Relaxed structures from a DFT study of F on C's site in C (Fd-3m)

They can include metastable forms and reference structures, such as a clean host or a free molecule. Learned potentials proposed many of the starting structures, and made any amorphous part.

A periodic cell (C255F, charge +1), relaxed in HSE06:
256
Lattice="-7.0913 7.0913 7.0913 7.0913 -7.0913 7.0913 7.0913 7.0913 -7.0913" pbc="T T T"
C 6.201 6.204 -6.201
C 7.088 5.32 -5.318
C 5.317 7.09 -5.314
C 6.203 4.432 -4.431
C 4.43 6.203 -4.429
C 3.546 3.545 -3.544
C 7.09 3.545 -3.546
C 5.318 5.318 -3.545
C 3.545 7.091 -3.544
C 2.662 2.66 -2.658
C 4.432 4.431 -2.659
C 7.976 4.432 -2.661
C 2.661 6.207 -2.657
C 6.204 6.204 -2.66
C 4.431 7.978 -2.659
C 3.546 1.774 -1.772
C 7.089 1.772 -1.772
C 1.782 3.55 -1.766
C 5.319 3.543 -1.775
C 8.865 3.544 -1.774
C 3.548 5.32 -1.772
C 7.092 5.316 -1.776
C 1.774 7.094 -1.772
C 5.319 7.091 -1.775
C 3.545 8.865 -1.775
C 10.601 1.759 -1.733
C 2.659 0.889 -0.887
C 6.203 0.887 -0.886
C 9.724 0.879 -0.857
C 13.287 0.888 -0.875
C 0.909 2.671 -0.861
C 4.433 2.66 -0.886
C 7.976 2.657 -0.885
C 11.524 2.651 -0.875
C 2.666 4.437 -0.881
C 6.205 4.426 -0.892
C 0.891 6.212 -0.881
C 4.434 6.205 -0.888
C 2.659 7.98 -0.888
C -0.001 0.001 0.003
C 3.544 0.003 -0.003
C 7.087 0 0.003
C 10.628 -0.008 0.017
C 1.78 1.772 0.009
C 5.318 1.773 0
C 8.851 1.771 0.014
C 12.408 1.772 0.011
C 3.548 3.547 0.003
C 7.091 3.543 -0.002
C 0.005 3.552 0.014
C 1.776 5.322 0.004
C 5.319 5.309 -0.01
C 0 7.094 0.003
C 3.548 7.094 0
C 1.763 8.866 -0.01
C 2.655 -0.88 0.883
C 6.201 -0.885 0.886
C 9.744 -0.892 0.896
C 0.886 0.888 0.89
C 4.431 0.888 0.886
C 7.97 0.885 0.894
C 11.519 0.883 0.895
C -0.886 2.661 0.894
C 2.664 2.662 0.892
C 6.204 2.658 0.887
C 9.749 2.656 0.89
C 0.891 4.438 0.896
C 4.435 4.432 0.887
C 7.98 4.426 0.883
C -0.885 6.21 0.892
C 2.663 6.209 0.89
C 6.209 6.184 0.863
C 0.886 7.981 0.887
C 4.437 7.983 0.882
C -0.888 9.75 0.887
C 2.638 9.755 0.863
C 0.88 11.527 0.883
C 3.541 -1.763 1.767
C 7.088 -1.775 1.774
C 10.635 -1.777 1.778
C 1.77 0.003 1.773
C 5.317 0.002 1.773
C 8.859 -0.002 1.778
C 0 1.774 1.777
C 3.547 1.773 1.775
C 7.087 1.772 1.776
C 10.635 1.772 1.777
C -1.773 3.546 1.777
C 1.776 3.547 1.777
C 5.319 3.545 1.773
C 8.865 3.543 1.774
C 0.001 5.322 1.777
C 3.549 5.322 1.776
C 7.095 5.31 1.768
C -1.773 7.093 1.775
C 1.776 7.095 1.776
C 5.328 7.083 1.756
C -0.001 8.865 1.773
C 3.537 8.874 1.756
C -1.774 10.634 1.776
C 1.764 10.641 1.768
C 6.195 -2.657 2.659
C 9.749 -2.662 2.662
C 2.638 -2.638 2.655
C 0.88 -0.881 2.659
C 4.43 -0.882 2.657
C 7.974 -0.887 2.662
C -0.888 0.887 2.662
C 2.659 0.888 2.659
C 6.202 0.887 2.661
C 9.748 0.885 2.662
C -2.659 2.658 2.662
C 0.887 2.66 2.662
C 4.432 2.659 2.66
C 7.977 2.658 2.66
C -0.886 4.433 2.662
C 2.661 4.433 2.663
C 6.206 4.429 2.658
C -2.658 6.205 2.659
C 0.887 6.207 2.663
C 4.44 6.207 2.665
C -0.887 7.979 2.66
C 2.661 7.986 2.665
C -2.659 9.749 2.661
C 0.883 9.752 2.658
C 3.536 -3.534 3.533
C 1.763 -1.764 3.544
C 5.317 -1.77 3.545
C 8.866 -1.77 3.545
C -0.003 0.002 3.546
C 3.545 0.001 3.545
C 7.09 0.001 3.547
C -1.774 1.773 3.546
C 1.773 1.773 3.546
C 5.318 1.773 3.546
C 8.863 1.773 3.547
C -3.544 3.544 3.546
C -0.001 3.545 3.547
C 3.546 3.545 3.547
C 7.09 3.545 3.545
C -1.773 5.319 3.546
C 1.767 5.314 3.548
C 5.318 5.316 3.547
C -3.545 7.092 3.545
C -0.001 7.092 3.547
C -1.773 8.864 3.546
C 1.77 8.864 3.547
C 3.531 7.077 3.557
F 5.172 8.718 3.842
C 4.435 -2.657 4.425
C 7.993 -2.643 4.448
C 2.659 -0.886 4.429
C 6.205 -0.883 4.433
C 0.887 0.886 4.431
C 4.433 0.887 4.431
C 7.976 0.887 4.433
C -0.887 2.659 4.431
C 2.659 2.658 4.432
C 6.203 2.659 4.431
C 9.749 2.659 4.431
C -2.66 4.433 4.431
C 0.883 4.429 4.433
C 4.43 4.429 4.435
C 7.977 4.431 4.43
C -0.888 6.206 4.432
C 2.644 6.19 4.442
C 6.197 6.204 4.429
C -2.659 7.979 4.431
C 0.883 7.977 4.435
C -0.887 9.749 4.431
C 2.658 9.744 4.429
C 6.363 -4.273 4.598
C 4.322 7.869 4.569
C 7.104 -5.316 5.333
C 5.321 -3.533 5.333
C 3.547 -1.774 5.317
C 7.095 -1.763 5.326
C 1.776 -0.001 5.315
C 5.319 0.001 5.319
C 0 1.772 5.316
C 3.548 1.772 5.316
C 7.088 1.773 5.316
C -1.774 3.546 5.316
C 1.771 3.543 5.318
C 5.317 3.544 5.319
C 8.861 3.547 5.315
C -3.547 5.322 5.315
C -0.003 5.317 5.318
C 3.54 5.307 5.327
C 7.089 5.32 5.317
C -1.774 7.095 5.316
C 1.761 7.086 5.327
C 5.304 7.056 5.358
C 2.661 -2.662 6.203
C 6.216 -2.636 6.23
C 0.89 -0.89 6.198
C 4.434 -0.886 6.204
C -0.885 0.885 6.2
C 2.666 0.885 6.198
C 6.205 0.888 6.206
C -2.661 2.661 6.2
C 0.887 2.658 6.202
C 4.432 2.658 6.206
C 7.971 2.66 6.199
C -4.437 4.436 6.198
C -0.889 4.433 6.202
C 2.655 4.425 6.21
C 6.202 4.431 6.206
C -2.661 6.212 6.198
C 0.879 6.201 6.21
C 4.424 6.179 6.234
C 3.546 -3.546 7.094
C 1.775 -1.775 7.089
C 5.317 -1.765 7.101
C 0.005 -0.005 7.079
C 3.548 -0.001 7.089
C -1.773 1.774 7.086
C 1.784 1.772 7.079
C 5.318 1.773 7.092
C -0.002 3.545 7.089
C 3.545 3.542 7.095
C 7.088 3.546 7.089
C -3.551 3.551 7.079
C -5.322 5.321 7.089
C -1.775 5.33 7.079
C 1.769 5.315 7.095
C 5.316 5.306 7.105
C 4.433 -2.659 7.981
C 2.665 -0.89 7.974
C 0.911 0.882 7.951
C 4.433 0.886 7.977
C -0.889 2.657 7.97
C 2.66 2.656 7.977
C 0.883 4.429 7.979
C 4.43 4.425 7.986
C -2.664 4.457 7.951
C 0.014 1.768 8.843
C -1.779 3.56 8.843
C 3.548 -1.775 8.864
C 1.782 -0.004 8.858
C 3.547 1.772 8.864
C 1.77 3.543 8.865
C -0.724 0.739 9.579
C -2.807 2.822 9.579
C 0.907 -0.907 9.746
C 2.663 0.884 9.748
C 2.664 -2.665 9.75
C 0.888 2.65 9.75
C 1.781 -1.782 10.636
C 0.011 -0.009 10.624
C 1.775 1.772 10.636
C -0.006 3.541 10.631
C 2.659 -0.886 11.52
C 0.888 0.89 11.516
C 1.771 0.002 12.408
C 0.883 -0.884 13.294

A periodic cell (C255F, net moment 1 μB), relaxed in HSE06:
256
Lattice="-7.0913 7.0913 7.0913 7.0913 -7.0913 7.0913 7.0913 7.0913 -7.0913" pbc="T T T"
C 6.202 6.204 -6.203
C 7.088 5.321 -5.318
C 5.317 7.091 -5.316
C 6.203 4.432 -4.431
C 4.432 6.205 -4.429
C 3.547 3.546 -3.544
C 7.09 3.545 -3.546
C 5.318 5.318 -3.544
C 3.549 7.095 -3.544
C 2.662 2.661 -2.658
C 4.433 4.432 -2.658
C 7.976 4.432 -2.661
C 2.666 6.212 -2.658
C 6.204 6.205 -2.659
C 4.433 7.979 -2.659
C 2.659 9.751 -2.659
C 3.546 1.774 -1.773
C 7.088 1.772 -1.772
C 5.319 3.543 -1.775
C 8.865 3.543 -1.775
C 1.782 3.551 -1.769
C 3.548 5.322 -1.771
C 7.091 5.316 -1.775
C 1.775 7.095 -1.771
C 5.319 7.092 -1.773
C 3.545 8.865 -1.773
C 10.595 1.75 -1.732
C 2.659 0.889 -0.886
C 6.202 0.887 -0.886
C 9.72 0.877 -0.856
C 13.286 0.889 -0.886
C 11.526 2.649 -0.886
C 0.906 2.66 -0.866
C 4.432 2.659 -0.886
C 7.975 2.657 -0.885
C 2.664 4.435 -0.883
C 6.205 4.426 -0.892
C 0.889 6.21 -0.883
C 4.434 6.205 -0.886
C 2.659 7.98 -0.886
C 3.544 0.003 -0.003
C 7.086 0 0.004
C 10.627 -0.01 0.017
C 1.782 1.775 0.01
C 5.317 1.773 0.001
C 8.85 1.769 0.014
C 12.407 1.771 0.004
C 0.003 3.549 0.008
C 3.548 3.546 0.003
C 7.091 3.543 -0.002
C 1.775 5.321 0.003
C 5.32 5.308 -0.009
C 0 7.094 0.003
C 3.549 7.095 0.003
C 1.762 8.866 -0.009
C 2.655 -0.881 0.883
C 6.202 -0.884 0.886
C 9.744 -0.892 0.896
C 0.885 0.889 0.887
C 4.431 0.888 0.887
C 7.969 0.886 0.895
C 11.52 0.884 0.892
C -0.886 2.66 0.889
C 2.664 2.66 0.892
C 6.204 2.658 0.887
C 9.749 2.657 0.889
C 0.888 4.435 0.891
C 4.434 4.431 0.887
C 7.98 4.427 0.884
C -0.887 6.21 0.892
C 2.662 6.208 0.89
C 6.205 6.184 0.866
C 0.885 7.98 0.887
C 4.438 7.984 0.889
C -0.888 9.75 0.887
C 2.637 9.751 0.866
C 0.881 11.526 0.884
C 3.541 -1.763 1.768
C 7.09 -1.771 1.774
C 10.636 -1.776 1.778
C 1.769 0.003 1.772
C 5.317 0.002 1.773
C 8.86 0 1.778
C -0.001 1.773 1.774
C 3.547 1.773 1.776
C 7.087 1.772 1.777
C 10.636 1.772 1.775
C -1.773 3.545 1.774
C 1.774 3.546 1.776
C 5.318 3.545 1.774
C 8.866 3.543 1.773
C -0.001 5.32 1.776
C 3.547 5.32 1.776
C 7.095 5.31 1.77
C -1.773 7.093 1.776
C 1.774 7.093 1.776
C 5.331 7.082 1.76
C -0.002 8.864 1.774
C 3.536 8.878 1.76
C -1.774 10.633 1.777
C 1.764 10.641 1.77
C 6.204 -2.654 2.66
C 9.753 -2.659 2.662
C 2.637 -2.637 2.66
C 0.879 -0.88 2.659
C 4.431 -0.883 2.658
C 7.978 -0.884 2.662
C -0.888 0.887 2.661
C 2.658 0.887 2.659
C 6.203 0.887 2.661
C 9.75 0.887 2.662
C -2.659 2.658 2.661
C 0.885 2.659 2.66
C 4.432 2.658 2.661
C 7.977 2.658 2.66
C -0.888 4.432 2.66
C 2.658 4.43 2.662
C 6.205 4.429 2.659
C -2.659 6.204 2.659
C 0.884 6.204 2.662
C 4.435 6.204 2.669
C -0.888 7.978 2.661
C 2.658 7.981 2.669
C -2.659 9.749 2.661
C 0.883 9.751 2.659
C 3.534 -3.529 3.533
C 7.111 -3.526 3.547
C 1.761 -1.762 3.544
C 5.319 -1.771 3.544
C 8.877 -1.76 3.548
C -0.004 0.003 3.545
C 3.545 0.001 3.545
C 7.091 0.002 3.547
C -1.774 1.773 3.546
C 1.772 1.772 3.546
C 5.318 1.773 3.546
C 8.863 1.773 3.547
C -3.544 3.543 3.545
C -0.004 3.542 3.547
C 3.544 3.543 3.547
C 7.09 3.545 3.546
C -1.774 5.318 3.546
C 1.758 5.305 3.549
C 5.316 5.314 3.548
C -3.545 7.091 3.545
C -0.003 7.09 3.547
C -1.774 8.864 3.546
C 1.768 8.862 3.548
C 3.504 7.05 3.567
F 5.074 8.62 3.8
C 4.437 -2.659 4.426
C 8.002 -2.634 4.431
C 2.659 -0.885 4.43
C 6.206 -0.883 4.433
C 0.886 0.886 4.431
C 4.433 0.887 4.431
C 7.977 0.888 4.433
C -0.889 2.658 4.432
C 2.658 2.657 4.432
C 6.203 2.658 4.432
C -2.66 4.432 4.431
C 0.878 4.424 4.433
C 4.429 4.427 4.435
C 7.977 4.431 4.43
C -4.432 6.205 4.43
C -0.889 6.204 4.432
C 2.629 6.175 4.442
C 6.195 6.204 4.429
C -2.66 7.979 4.431
C 0.881 7.975 4.435
C -0.888 9.749 4.432
C 2.658 9.741 4.429
C 6.372 -4.264 4.573
C 4.299 7.845 4.563
C 7.105 -5.306 5.326
C 5.33 -3.532 5.326
C 3.548 -1.775 5.316
C 7.096 -1.763 5.322
C 1.775 -0.001 5.316
C 5.319 0.001 5.319
C -0.001 1.772 5.318
C 3.548 1.771 5.315
C 7.088 1.773 5.317
C -1.775 3.546 5.318
C 1.769 3.541 5.319
C 5.317 3.543 5.32
C 8.861 3.546 5.316
C -3.547 5.321 5.316
C -0.006 5.315 5.319
C 3.535 5.302 5.328
C 7.088 5.32 5.317
C -1.775 7.095 5.315
C 1.756 7.082 5.328
C 5.295 7.049 5.36
C 2.662 -2.662 6.202
C 6.205 -2.639 6.225
C 0.889 -0.889 6.2
C 4.434 -0.886 6.205
C -0.885 0.886 6.203
C 2.666 0.886 6.198
C 6.205 0.887 6.206
C -2.661 2.661 6.203
C 0.886 2.657 6.203
C 4.432 2.657 6.206
C 7.971 2.66 6.2
C -4.436 4.435 6.2
C -0.89 4.432 6.203
C 2.653 4.422 6.211
C 6.202 4.43 6.206
C -2.66 6.212 6.198
C 0.876 6.199 6.211
C 4.422 6.175 6.235
C 7.088 -7.089 7.089
C 3.547 -3.549 7.089
C 1.775 -1.776 7.089
C 5.32 -1.763 7.101
C 0.005 -0.004 7.083
C 3.549 -0.001 7.089
C -1.772 1.774 7.091
C 1.786 1.771 7.079
C 5.318 1.772 7.092
C -0.002 3.544 7.091
C 3.545 3.541 7.095
C 7.088 3.546 7.09
C -3.55 3.551 7.083
C -5.322 5.321 7.089
C -1.775 5.332 7.079
C 1.768 5.314 7.096
C 5.315 5.304 7.106
C 4.434 -2.66 7.978
C 2.664 -0.89 7.975
C 0.912 0.887 7.953
C 4.433 0.886 7.978
C -0.888 2.658 7.976
C 2.662 2.657 7.977
C 0.884 4.43 7.98
C 4.431 4.424 7.986
C -2.659 4.458 7.953
C 0.02 1.77 8.846
C -1.776 3.566 8.846
C 3.548 -1.776 8.864
C 1.782 -0.004 8.859
C 3.547 1.772 8.864
C 1.774 3.545 8.865
C -0.714 0.739 9.583
C -2.807 2.832 9.583
C 2.662 0.885 9.749
C 2.665 -2.666 9.751
C 0.908 -0.908 9.751
C 0.891 2.659 9.751
C 1.783 -1.784 10.635
C 0.016 -0.011 10.624
C 1.774 1.774 10.636
C 0.886 0.892 11.518
C 1.77 0.003 12.407
C 0.883 -0.883 13.293

A periodic cell (C255F, charge -1, net moment 2 μB), relaxed in HSE06:
256
Lattice="-7.0913 7.0913 7.0913 7.0913 -7.0913 7.0913 7.0913 7.0913 -7.0913" pbc="T T T"
C 7.088 5.321 -5.319
C 5.318 7.092 -5.318
C 6.204 4.432 -4.432
C 4.433 6.206 -4.432
C 3.547 3.547 -3.544
C 5.319 5.319 -3.546
C 3.55 7.097 -3.545
C 2.664 2.663 -2.656
C 4.434 4.432 -2.66
C 7.977 4.432 -2.661
C 2.669 6.215 -2.659
C 6.205 6.205 -2.66
C 4.433 7.98 -2.659
C 2.659 9.751 -2.66
C 3.547 1.774 -1.771
C 5.32 3.541 -1.777
C 8.867 3.541 -1.777
C 1.793 3.558 -1.76
C 3.551 5.323 -1.772
C 7.092 5.315 -1.776
C 1.777 7.098 -1.772
C 5.319 7.092 -1.773
C 3.545 8.866 -1.773
C 2.661 0.889 -0.884
C 6.204 0.886 -0.886
C 9.733 0.89 -0.869
C 4.434 2.658 -0.886
C 7.977 2.657 -0.886
C 2.67 4.439 -0.879
C 6.204 4.423 -0.895
C 0.892 6.217 -0.879
C 4.434 6.204 -0.889
C 2.657 7.981 -0.889
C 6.204 7.977 -0.887
C 4.43 9.751 -0.887
C 0.923 2.67 -0.849
C 3.545 0.002 -0.001
C 7.088 -0.001 0.003
C 10.634 -0.002 0.005
C 1.79 1.777 0.019
C 5.319 1.772 0.001
C 8.854 1.77 0.01
C 3.551 3.546 0.005
C 7.092 3.542 -0.003
C 0.011 3.558 0.021
C 1.778 5.324 0.006
C 5.321 5.303 -0.015
C -0.001 7.098 0.005
C 3.546 7.093 -0.001
C 7.092 7.086 -0.007
C 1.756 8.867 -0.015
C 5.315 8.862 0.002
C 3.54 10.639 -0.007
C 2.657 -0.883 0.885
C 6.202 -0.887 0.887
C 9.748 -0.888 0.89
C 13.294 -0.886 0.887
C 0.887 0.889 0.889
C 4.433 0.887 0.888
C 7.972 0.887 0.893
C 11.523 0.887 0.888
C -0.884 2.663 0.892
C 2.669 2.659 0.897
C 6.205 2.658 0.887
C 9.75 2.658 0.887
C 0.892 4.439 0.899
C 4.434 4.429 0.886
C 7.979 4.428 0.884
C -0.887 6.215 0.897
C 2.661 6.207 0.889
C 6.197 6.178 0.86
C 0.883 7.981 0.886
C 4.429 7.976 0.884
C 2.632 9.744 0.86
C -0.888 9.751 0.887
C 0.881 11.526 0.884
C 3.543 -1.768 1.771
C 7.088 -1.776 1.777
C 10.636 -1.774 1.775
C 1.771 0.002 1.774
C 5.318 0 1.774
C 8.862 0 1.775
C 0 1.774 1.776
C 3.55 1.773 1.779
C 7.088 1.772 1.776
C 10.637 1.773 1.773
C -1.773 3.547 1.776
C 1.777 3.546 1.78
C 5.319 3.545 1.774
C 8.866 3.544 1.772
C -0.001 5.323 1.78
C 3.546 5.317 1.775
C 7.092 5.311 1.768
C -1.773 7.097 1.779
C 1.771 7.093 1.775
C 5.323 7.071 1.752
C -0.002 8.866 1.774
C 3.524 8.87 1.752
C -1.774 10.635 1.776
C 1.765 10.639 1.768
C 6.324 7.817 2.499
C 4.271 9.87 2.499
C 6.202 -2.663 2.672
C 9.752 -2.658 2.662
C 2.641 -2.642 2.663
C 0.88 -0.881 2.66
C 4.432 -0.885 2.66
C 7.978 -0.884 2.662
C -0.888 0.888 2.661
C 2.659 0.887 2.661
C 6.203 0.887 2.661
C 9.751 0.888 2.66
C -2.659 2.659 2.661
C 0.886 2.658 2.662
C 4.433 2.659 2.662
C 7.977 2.659 2.659
C -0.888 4.432 2.662
C 2.657 4.429 2.662
C 6.204 4.431 2.658
C -2.66 6.206 2.661
C 0.883 6.204 2.662
C 4.429 6.203 2.657
C -0.888 7.98 2.662
C 2.656 7.976 2.657
C -2.659 9.75 2.661
C 0.884 9.751 2.658
C 1.762 -1.763 3.543
C 5.32 -1.771 3.549
C -0.003 0.003 3.545
C 3.546 0 3.546
C 7.092 0.003 3.547
C -1.773 1.773 3.546
C 1.773 1.772 3.547
C 5.318 1.773 3.546
C 8.864 1.774 3.545
C -3.544 3.544 3.545
C -0.005 3.541 3.548
C 3.545 3.545 3.548
C 7.09 3.546 3.545
C -1.774 5.319 3.547
C 1.756 5.303 3.549
C 5.315 5.32 3.544
C -3.547 7.092 3.546
C -0.002 7.092 3.548
C 7.09 7.083 3.526
C -1.773 8.864 3.546
C 1.773 8.862 3.544
C 0 10.636 3.545
C 3.536 10.636 3.526
C 7.142 -3.494 3.576
C 8.881 -1.755 3.55
C 3.524 7.071 3.551
C 4.443 -2.663 4.431
C 8.014 -2.622 4.443
C 2.659 -0.887 4.431
C 6.207 -0.881 4.436
C 0.886 0.886 4.433
C 4.433 0.887 4.432
C 7.977 0.889 4.432
C -0.889 2.657 4.433
C 2.659 2.658 4.433
C 6.202 2.66 4.43
C -2.66 4.432 4.433
C 0.877 4.423 4.433
C 4.43 4.431 4.433
C 7.977 4.432 4.43
C -0.888 6.205 4.433
C 2.632 6.178 4.426
C 6.198 6.21 4.426
C -2.659 7.979 4.432
C 0.884 7.977 4.433
C -0.887 9.749 4.43
C 2.664 9.744 4.426
C 6.358 -4.278 4.587
C 4.271 7.817 4.552
C 3.549 -1.776 5.316
C 7.103 -1.752 5.331
C 1.775 -0.001 5.317
C 5.319 0.003 5.32
C -0.001 1.772 5.319
C 3.548 1.772 5.317
C 7.086 1.775 5.314
C -1.775 3.545 5.319
C 1.769 3.542 5.32
C 5.316 3.546 5.318
C 8.86 3.547 5.315
C -3.548 5.321 5.317
C -0.004 5.315 5.32
C 3.54 5.311 5.321
C 7.086 5.323 5.314
C -1.774 7.094 5.317
C 1.765 7.086 5.321
C 5.298 7.083 5.318
C 3.536 8.844 5.318
C 0 8.863 5.318
C 7.142 -5.288 5.37
C 5.348 -3.494 5.37
C 6.202 -6.193 6.202
C 4.443 -4.434 6.202
C 2.662 -2.663 6.202
C 6.215 -2.622 6.242
C 0.888 -0.889 6.201
C 4.433 -0.884 6.207
C 2.664 0.887 6.2
C 6.203 0.889 6.206
C 0.885 2.657 6.206
C 4.431 2.659 6.205
C 7.968 2.66 6.196
C -4.435 4.434 6.201
C -0.889 4.432 6.206
C 2.656 4.428 6.207
C 6.202 4.432 6.205
C -2.66 6.211 6.2
C 0.882 6.202 6.207
C 4.435 6.188 6.222
C 7.088 -7.087 7.088
C 5.32 -5.316 7.093
C 3.549 -3.548 7.088
C 1.775 -1.775 7.089
C 5.322 -1.755 7.11
C 3.547 0 7.09
C 1.782 1.77 7.082
C 5.317 1.774 7.092
C -0.005 3.541 7.096
C 3.544 3.544 7.095
C 7.087 3.547 7.088
C -5.322 5.321 7.089
C -1.776 5.328 7.082
C 1.77 5.316 7.094
C 5.315 5.309 7.101
C 4.433 -2.658 7.98
C 2.661 -0.888 7.977
C 0.903 0.89 7.961
C 4.431 0.888 7.979
C -0.894 2.653 7.983
C 2.658 2.658 7.979
C -2.656 4.449 7.961
C 0.882 4.429 7.981
C 4.432 4.427 7.984
C 3.547 -1.774 8.865
C 1.777 -0.002 8.862
C -0.001 1.753 8.856
C 3.545 1.773 8.866
C -1.794 3.545 8.856
C 1.768 3.543 8.869
C 2.664 -2.665 9.751
C 0.903 -0.903 9.754
C 2.659 0.887 9.751
C 0.882 2.657 9.763
C 1.782 -1.782 10.635
C 1.774 1.776 10.64
F -1.49 2.056 10.921
C 2.658 -0.886 11.522
C 0.882 0.898 11.522
C 1.768 0.004 12.407
C 0.882 -0.883 13.293
